Relaxed structures: Pm-3m HoRh(111) on P63/mmc Zn(0001)

1 cell of HoRh(111) on 3 of Zn(0001), with [1-10] along [1-100]; the film is strained by −4.6% and −4.6% in the plane and +6.0% along its normal. The learned potential PET-MAD placed the film on the substrate, for up to three pairs of terminations. DFT then relaxed up to 6 Å on each side of the interface, with the rest of the substrate held and the rest of the film rigid, and the same atoms of each slab alone.

The interface (6 Ho, 6 Rh and 15 Zn atoms), relaxed in r2SCAN+rVV10:
27
Lattice="0 4.5514 0 -3.9416 -2.2757 0 0 0 35.84" pbc="T T F"
Zn -2.636 -1.517 6.55
Zn -1.322 0.759 6.55
Zn -0.008 3.034 6.55
Zn -1.319 -0.759 8.927
Zn -2.633 1.516 8.927
Zn -0.005 1.516 8.927
Zn -2.628 -1.517 11.224
Zn -1.314 0.759 11.224
Zn 0 3.034 11.224
Zn -2.626 1.555 13.435
Zn -3.937 -0.802 13.545
Zn -1.375 -0.748 13.533
Zn -3.884 0.794 15.537
Zn -1.345 0.844 15.74
Zn -1.796 3.159 17.167
Rh -2.976 0.89 17.854
Ho -0.378 0.898 18.639
Rh -1.673 3.185 19.812
Ho -2.994 0.908 20.787
Rh -0.367 0.91 21.803
Ho -1.683 3.185 22.845
Rh -2.997 0.909 23.852
Ho -0.368 0.909 24.893
Rh -1.681 3.184 25.963
Ho -2.995 0.909 27.003
Rh -0.368 0.908 27.953
Ho -1.681 3.184 29.137

The slab of P63/mmc Zn(0001) alone (15 Zn atoms), relaxed in r2SCAN+rVV10:
15
Lattice="0 4.5514 0 -3.9416 -2.2757 0 0 0 22.4" pbc="T T F"
Zn -2.636 -1.517 6.536
Zn -1.322 0.759 6.536
Zn -0.008 3.034 6.536
Zn -1.319 -0.759 8.914
Zn -2.633 1.516 8.914
Zn -0.005 1.516 8.914
Zn -2.628 -1.517 11.21
Zn -1.314 0.759 11.21
Zn 0 3.034 11.21
Zn -1.315 -0.759 13.494
Zn -2.628 1.517 13.494
Zn 0 1.516 13.493
Zn -2.633 -1.52 15.863
Zn -1.319 0.757 15.863
Zn -0.006 3.033 15.864

The strained slab of Pm-3m HoRh(111) alone (6 Ho and 6 Rh atoms), relaxed in r2SCAN+rVV10:
12
Lattice="0 4.5514 0 -3.9416 -2.2757 0 0 0 25.6" pbc="T T F"
Rh -3.021 0.912 7.381
Ho -0.394 0.913 7.755
Rh -1.707 3.19 8.957
Ho -3.022 0.913 9.999
Rh -0.395 0.912 11.016
Ho -1.709 3.187 12.033
Rh -3.021 0.916 13.072
Ho -0.391 0.916 14.113
Rh -1.705 3.191 15.182
Ho -3.019 0.916 16.223
Rh -0.392 0.915 17.172
Ho -1.705 3.191 18.357

The interface (6 Ho, 6 Rh and 15 Zn atoms), relaxed in r2SCAN+rVV10:
27
Lattice="0 4.5514 0 -3.9416 -2.2757 0 0 0 38.4" pbc="T T F"
Zn -2.636 -1.517 7.676
Zn -1.322 0.759 7.676
Zn -0.008 3.034 7.676
Zn -1.319 -0.759 10.053
Zn -2.633 1.516 10.053
Zn -0.005 1.516 10.053
Zn -2.628 -1.517 12.35
Zn -1.314 0.759 12.35
Zn 0 3.034 12.35
Zn -2.627 1.467 14.584
Zn -1.276 3.802 14.632
Zn -0.024 1.531 15.014
Zn -2.257 2.766 16.776
Zn -0.989 0.464 17.573
Zn -3.602 0.476 18.079
Ho -2.282 2.731 19.594
Rh -3.592 0.441 20.802
Ho -0.96 0.434 21.728
Rh -2.269 2.705 22.777
Ho -3.581 0.426 23.804
Rh -0.95 0.425 24.816
Ho -2.26 2.704 25.855
Rh -3.573 0.427 26.88
Ho -0.945 0.428 27.93
Rh -2.258 2.703 28.977
Ho -3.572 0.425 30.261
Rh -0.942 0.422 30.611

The strained slab of Pm-3m HoRh(111) alone (6 Ho and 6 Rh atoms), relaxed in r2SCAN+rVV10:
12
Lattice="0 4.5514 0 -3.9416 -2.2757 0 0 0 25.6" pbc="T T F"
Ho -2.235 2.653 7.406
Rh -3.547 0.381 8.528
Ho -0.92 0.379 9.465
Rh -2.232 2.657 10.479
Ho -3.547 0.38 11.527
Rh -0.917 0.383 12.559
Ho -2.228 2.662 13.597
Rh -3.542 0.385 14.621
Ho -0.913 0.386 15.671
Rh -2.227 2.661 16.719
Ho -3.54 0.383 18.003
Rh -0.91 0.38 18.352
